Relaxed point defects in CdAs2O6 (P63/mcm)

Each is one defect in a periodic cell, named by the atoms that it adds and removes. Nearby atoms may have rearranged, and its site needn't be the most stable one. Unless it was free, the lattice is the bulk crystal's, which may come from another functional.

One interstitial H atom (As32Cd16HO96, charge -1), loosely relaxed in r2SCAN+rVV10:
145
Lattice="9.6557 0 0 4.8279 8.3621 0 0 0 19.6307" pbc="T T T"
O 3.971 1.605 1.341
O 9.064 4.241 1.341
O 6.638 0.012 1.407
O 8.746 1.577 1.364
O 1.505 2.605 1.395
O 6.345 2.643 1.395
O 4.228 4.211 1.408
O 6.352 5.752 1.408
O 11.194 5.765 1.409
O 3.943 6.825 1.403
O 8.776 6.816 1.395
O 6.649 8.36 1.365
As 2.505 1.386 2.335
As 9.607 2.861 2.335
As 7.231 1.413 2.419
As 4.847 2.826 2.43
As 4.84 5.603 2.435
As 9.685 5.609 2.43
As 7.269 6.965 2.42
As 12.093 6.99 2.435
H 0.365 0.628 2.907
O 3.075 0.016 3.409
O 7.909 0.035 3.442
O 0.799 1.379 3.389
O 3.284 2.62 3.425
O 8.137 2.668 3.408
O 10.288 4.151 3.426
O 5.739 6.861 3.442
O 5.726 1.577 3.453
O 5.442 4.206 3.474
O 8.165 5.744 3.453
O 3.336 5.771 3.47
O 10.586 6.814 3.474
Cd 4.828 -0.001 4.922
Cd 2.426 4.198 4.917
Cd 7.244 4.179 4.922
Cd 4.766 8.251 5.079
O 0.894 1.548 6.359
O 5.718 1.544 6.392
O 3.308 2.608 6.373
O 8.129 2.6 6.377
O 5.434 4.165 6.396
O 10.26 4.168 6.373
O 3.312 5.736 6.394
O 8.135 5.723 6.392
O 5.735 6.753 6.396
O 10.546 6.788 6.396
O 7.844 8.339 6.378
O 12.637 8.343 6.395
As 2.406 1.379 7.39
As 7.226 1.384 7.416
As 4.815 2.773 7.403
As 9.647 2.773 7.389
As 4.82 5.55 7.425
As 9.649 5.557 7.403
As 7.242 6.95 7.416
As 12.052 6.949 7.425
O 3.906 1.557 8.428
O 8.745 1.553 8.423
O 1.496 2.591 8.418
O 6.321 2.595 8.441
O 4.215 4.161 8.444
O 9.051 4.161 8.427
O 11.152 5.73 8.444
O 3.914 6.78 8.441
O 8.743 6.772 8.441
O 6.629 8.35 8.423
O 6.327 5.74 8.452
O 11.463 8.349 8.452
Cd 2.4 4.156 9.822
Cd 7.242 4.167 9.821
Cd 4.824 8.355 9.823
Cd 9.644 8.355 9.821
O 0.905 1.566 11.227
O 5.732 1.564 11.229
O 3.319 2.598 11.227
O 8.147 2.599 11.227
O 5.424 4.173 11.228
O 10.247 4.174 11.227
O 3.316 5.743 11.227
O 8.144 5.746 11.229
O 5.731 6.783 11.229
O 10.558 6.783 11.227
O 7.834 8.354 11.227
O 12.665 8.354 11.229
As 4.823 5.567 12.249
As 12.066 6.959 12.249
As 2.411 1.386 12.251
As 7.238 1.385 12.251
As 4.826 2.78 12.25
As 9.651 2.78 12.251
As 9.652 5.569 12.25
As 7.237 6.961 12.251
O 3.922 1.556 13.271
O 8.75 1.556 13.272
O 1.508 2.612 13.27
O 6.337 2.611 13.271
O 4.214 4.172 13.27
O 9.043 4.174 13.27
O 6.335 5.736 13.271
O 11.163 5.735 13.27
O 3.921 6.791 13.27
O 8.749 6.793 13.271
O 6.629 8.355 13.271
O 11.457 8.354 13.27
Cd 2.41 4.17 14.721
Cd 7.24 4.173 14.721
Cd 4.827 8.357 14.72
Cd 9.652 8.355 14.721
O 3.921 1.556 16.146
O 8.75 1.555 16.149
O 1.507 2.605 16.146
O 6.334 2.613 16.146
O 4.216 4.175 16.142
O 9.046 4.172 16.147
O 6.34 5.736 16.145
O 11.167 5.736 16.142
O 3.926 6.796 16.144
O 8.755 6.79 16.147
O 6.631 8.353 16.15
O 11.457 8.357 16.144
As 2.412 1.385 17.175
As 7.237 1.391 17.171
As 4.82 2.78 17.171
As 9.654 2.779 17.175
As 4.827 5.567 17.166
As 9.658 5.563 17.172
As 7.246 6.961 17.173
As 12.068 6.962 17.165
O 0.904 1.562 18.197
O 5.731 1.567 18.194
O 3.313 2.609 18.193
O 8.145 2.607 18.195
O 5.419 4.174 18.192
O 10.262 4.171 18.193
O 8.151 5.744 18.194
O 3.322 5.75 18.191
O 5.739 6.776 18.194
O 10.566 6.778 18.193
O 7.845 8.355 18.196
O 12.659 8.356 18.193
Cd 2.426 4.197 19.612
Cd 7.219 4.193 19.593
Cd 4.82 8.345 19.571
Cd 9.683 8.346 19.593

One interstitial H atom (As72Cd36HO216, charge +1), loosely relaxed in r2SCAN+rVV10:
325
Lattice="14.4836 0 0 7.2418 12.5431 0 0 0 19.6307" pbc="T T T"
H 9.577 12.541 0.338
O 9.092 12.54 1.227
O 3.944 1.573 1.401
O 8.775 1.567 1.418
O 13.589 1.578 1.397
O 1.538 2.624 1.397
O 6.365 2.6 1.408
O 11.184 2.609 1.412
O 4.253 4.178 1.413
O 9.074 4.179 1.414
O 13.903 4.181 1.402
O 6.354 5.754 1.412
O 11.178 5.753 1.408
O 16.007 5.753 1.412
O 3.936 6.786 1.408
O 8.766 6.786 1.412
O 13.596 6.785 1.412
O 6.661 8.358 1.402
O 11.495 8.361 1.414
O 16.316 8.36 1.415
O 8.78 9.914 1.397
O 13.608 9.939 1.408
O 18.426 9.929 1.412
O 6.347 10.96 1.397
O 11.187 10.966 1.401
O 16.017 10.972 1.419
O 13.927 12.541 1.424
O 18.739 12.541 1.401
As 7.277 1.392 2.448
As 12.085 1.392 2.436
As 2.46 1.46 2.437
As 4.875 2.8 2.432
As 9.679 2.789 2.438
As 14.494 2.79 2.416
As 4.849 5.58 2.435
As 9.675 5.573 2.438
As 14.504 5.57 2.436
As 7.262 6.968 2.436
As 12.091 6.959 2.436
As 16.916 6.966 2.437
As 7.252 9.748 2.416
As 12.118 9.739 2.432
As 16.921 9.75 2.438
As 9.701 11.078 2.436
As 14.519 11.148 2.449
As 19.327 11.146 2.436
O 0.924 1.513 3.389
O 15.121 4.162 3.448
O 7.879 8.376 3.448
O 8.166 11.025 3.388
O 10.25 12.541 3.363
O 19.949 12.541 3.447
O 5.748 1.558 3.452
O 10.581 1.561 3.459
O 3.353 2.624 3.467
O 8.167 2.619 3.463
O 13.003 2.607 3.455
O 5.47 4.185 3.456
O 10.287 4.181 3.459
O 3.338 5.74 3.457
O 12.993 5.732 3.456
O 8.166 5.751 3.463
O 5.751 6.807 3.455
O 10.581 6.799 3.457
O 15.407 6.788 3.463
O 12.712 8.354 3.457
O 17.529 8.358 3.459
O 5.762 9.932 3.456
O 10.595 9.915 3.468
O 15.409 9.92 3.464
O 12.99 10.981 3.452
O 17.824 10.978 3.459
O 15.116 12.541 3.473
Cd 7.262 4.185 4.927
Cd 12.083 4.178 4.923
Cd 16.907 4.204 4.931
Cd 9.666 8.335 4.931
Cd 4.841 8.361 4.923
Cd 14.505 8.354 4.927
Cd 7.245 12.541 4.924
Cd 12.09 12.541 4.918
Cd 16.917 12.541 4.927
O 0.912 1.57 6.34
O 3.328 2.617 6.348
O 10.57 9.922 6.348
O 8.154 10.969 6.34
O 10.268 12.541 6.329
O 5.741 1.564 6.355
O 10.567 1.564 6.361
O 8.153 2.614 6.362
O 12.98 2.613 6.357
O 5.443 4.182 6.36
O 10.271 4.18 6.364
O 15.096 4.182 6.357
O 3.327 5.749 6.365
O 8.155 5.746 6.365
O 12.981 5.744 6.364
O 5.739 6.795 6.364
O 10.569 6.791 6.365
O 15.397 6.794 6.365
O 7.853 8.357 6.357
O 12.685 8.357 6.36
O 17.513 8.36 6.364
O 5.738 9.927 6.357
O 15.396 9.925 6.363
O 12.983 10.975 6.355
O 17.809 10.976 6.362
O 15.098 12.541 6.361
O 19.922 12.542 6.356
As 2.423 1.393 7.366
As 7.25 1.391 7.386
As 12.077 1.392 7.385
As 4.837 2.786 7.38
As 9.663 2.786 7.387
As 14.491 2.786 7.379
As 4.837 5.573 7.39
As 9.664 5.571 7.392
As 14.491 5.573 7.388
As 7.249 6.967 7.388
As 12.078 6.966 7.39
As 16.906 6.968 7.392
As 7.249 9.753 7.378
As 12.079 9.753 7.379
As 16.906 9.754 7.387
As 9.665 11.146 7.366
As 14.491 11.148 7.386
As 19.319 11.149 7.385
O 3.926 1.564 8.392
O 8.756 1.569 8.408
O 13.589 1.566 8.4
O 1.516 2.604 8.394
O 6.339 2.606 8.406
O 11.172 2.607 8.408
O 4.233 4.176 8.406
O 9.064 4.178 8.411
O 13.893 4.176 8.406
O 15.998 5.749 8.41
O 6.342 5.751 8.411
O 11.17 5.752 8.413
O 3.929 6.787 8.413
O 8.756 6.791 8.41
O 13.584 6.788 8.411
O 6.651 8.364 8.406
O 11.476 8.363 8.405
O 16.306 8.362 8.412
O 8.758 9.935 8.394
O 13.581 9.933 8.406
O 18.414 9.933 8.408
O 6.347 10.974 8.399
O 11.168 10.975 8.392
O 15.998 10.97 8.408
O 9.061 12.541 8.38
O 13.888 12.541 8.407
O 18.722 12.542 8.407
Cd 2.416 4.173 9.819
Cd 7.243 4.177 9.82
Cd 12.075 4.178 9.82
Cd 4.833 8.363 9.82
Cd 9.658 8.367 9.819
Cd 14.485 8.362 9.82
Cd 7.251 12.542 9.816
Cd 12.068 12.541 9.817
Cd 16.902 12.542 9.819
O 3.014 -0.001 11.237
O 12.67 -0.001 11.221
O 0.91 1.567 11.231
O 5.731 1.57 11.226
O 10.564 1.572 11.22
O 3.32 2.605 11.231
O 8.148 2.606 11.222
O 12.98 2.605 11.223
O 5.424 4.179 11.225
O 10.252 4.18 11.22
O 15.083 4.176 11.226
O 3.32 5.751 11.222
O 8.147 5.755 11.221
O 12.977 5.751 11.223
O 5.735 6.79 11.223
O 10.562 6.79 11.222
O 15.389 6.786 11.222
O 7.841 8.365 11.226
O 12.666 8.361 11.225
O 17.494 8.36 11.221
O 5.738 9.936 11.223
O 10.562 9.936 11.231
O 15.39 9.934 11.222
O 8.152 10.974 11.231
O 12.972 10.97 11.226
O 17.806 10.969 11.22
O 15.078 12.541 11.221
As 7.24 1.391 12.245
As 12.069 1.391 12.245
As 9.655 2.786 12.244
As 14.482 2.784 12.25
As 4.826 5.574 12.246
As 9.653 5.573 12.244
As 14.483 5.572 12.247
As 7.241 6.969 12.247
As 12.068 6.966 12.246
As 16.895 6.967 12.245
As 7.24 9.757 12.25
As 16.898 9.754 12.244
As 14.482 11.148 12.245
As 19.311 11.15 12.245
As 2.414 1.393 12.258
As 4.827 2.787 12.252
As 12.069 9.753 12.252
As 9.656 11.148 12.258
O 1.81 -0.001 13.288
O 11.459 -0.001 13.266
O 3.924 1.567 13.283
O 8.751 1.563 13.267
O 13.579 1.562 13.273
O 6.339 2.615 13.271
O 11.166 2.616 13.267
O 15.991 2.614 13.279
O 4.22 4.181 13.274
O 9.046 4.18 13.267
O 13.876 4.179 13.271
O 6.336 5.746 13.27
O 11.164 5.744 13.268
O 15.993 5.744 13.27
O 8.751 6.797 13.269
O 13.578 6.794 13.27
O 18.406 6.796 13.268
O 6.634 8.362 13.271
O 11.461 8.359 13.274
O 16.288 8.361 13.268
O 8.749 9.927 13.279
O 13.58 9.925 13.271
O 18.408 9.925 13.267
O 11.166 10.974 13.283
O 15.993 10.977 13.267
O 20.821 10.979 13.273
O 13.875 12.541 13.271
Cd 4.819 -0.001 14.721
Cd 7.233 4.179 14.71
Cd 12.067 4.186 14.706
Cd 16.889 4.176 14.717
Cd 4.825 8.354 14.706
Cd 9.647 8.365 14.716
Cd 14.475 8.362 14.71
Cd 7.247 12.542 14.721
Cd 16.884 12.542 14.702
O 11.444 -0.001 16.145
O 3.914 1.529 16.233
O 8.738 1.566 16.164
O 13.576 1.554 16.177
O 1.505 2.608 16.201
O 6.319 2.612 16.174
O 11.152 2.625 16.155
O 4.202 4.17 16.183
O 9.033 4.187 16.167
O 13.865 4.175 16.176
O 6.334 5.741 16.173
O 11.161 5.748 16.167
O 15.989 5.734 16.175
O 8.747 6.807 16.175
O 13.576 6.8 16.173
O 18.403 6.792 16.167
O 6.623 8.366 16.176
O 11.444 8.371 16.183
O 16.275 8.354 16.167
O 8.747 9.933 16.201
O 13.561 9.929 16.174
O 18.393 9.916 16.156
O 11.156 11.012 16.233
O 15.98 10.975 16.164
O 20.818 10.987 16.178
O 9.047 12.542 16.248
O 13.857 12.542 16.18
As 2.397 1.403 17.246
As 7.236 1.395 17.189
As 12.042 1.398 17.166
As 4.819 2.788 17.209
As 9.641 2.793 17.184
As 14.466 2.786 17.204
As 4.824 5.573 17.191
As 9.65 5.577 17.188
As 14.476 5.571 17.194
As 7.235 6.97 17.194
As 12.066 6.968 17.192
As 16.892 6.964 17.188
As 16.882 9.748 17.184
As 7.225 9.755 17.204
As 12.061 9.753 17.209
As 9.639 11.137 17.246
As 14.477 11.146 17.189
As 19.284 11.142 17.167
O 12.605 -0.001 18.196
O 5.74 1.584 18.233
O 10.544 1.573 18.199
O 8.141 2.611 18.214
O 12.954 2.597 18.216
O 5.421 4.183 18.225
O 10.246 4.181 18.211
O 15.066 4.178 18.228
O 8.148 5.759 18.219
O 12.972 5.753 18.218
O 17.805 5.76 18.219
O 5.73 6.787 18.218
O 10.563 6.781 18.219
O 15.39 6.782 18.219
O 7.824 8.362 18.228
O 12.663 8.358 18.225
O 17.488 8.36 18.211
O 15.382 9.93 18.214
O 20.196 9.943 18.216
O 12.982 10.957 18.233
O 17.786 10.968 18.199
O 15.071 12.542 18.221
O 15.367 1.574 18.256
O 3.315 2.614 18.254
O 10.557 9.926 18.254
O 8.125 10.966 18.256
O 10.203 12.542 18.357
Cd 7.256 4.188 19.622
Cd 12.067 4.183 19.618
Cd 16.905 4.218 19.619
Cd 9.664 8.321 19.619
Cd 4.826 8.356 19.618
Cd 14.497 8.352 19.623
Cd 12.207 12.542 19.624
Cd 16.905 12.542 19.619
Cd 21.54 12.541 19.581
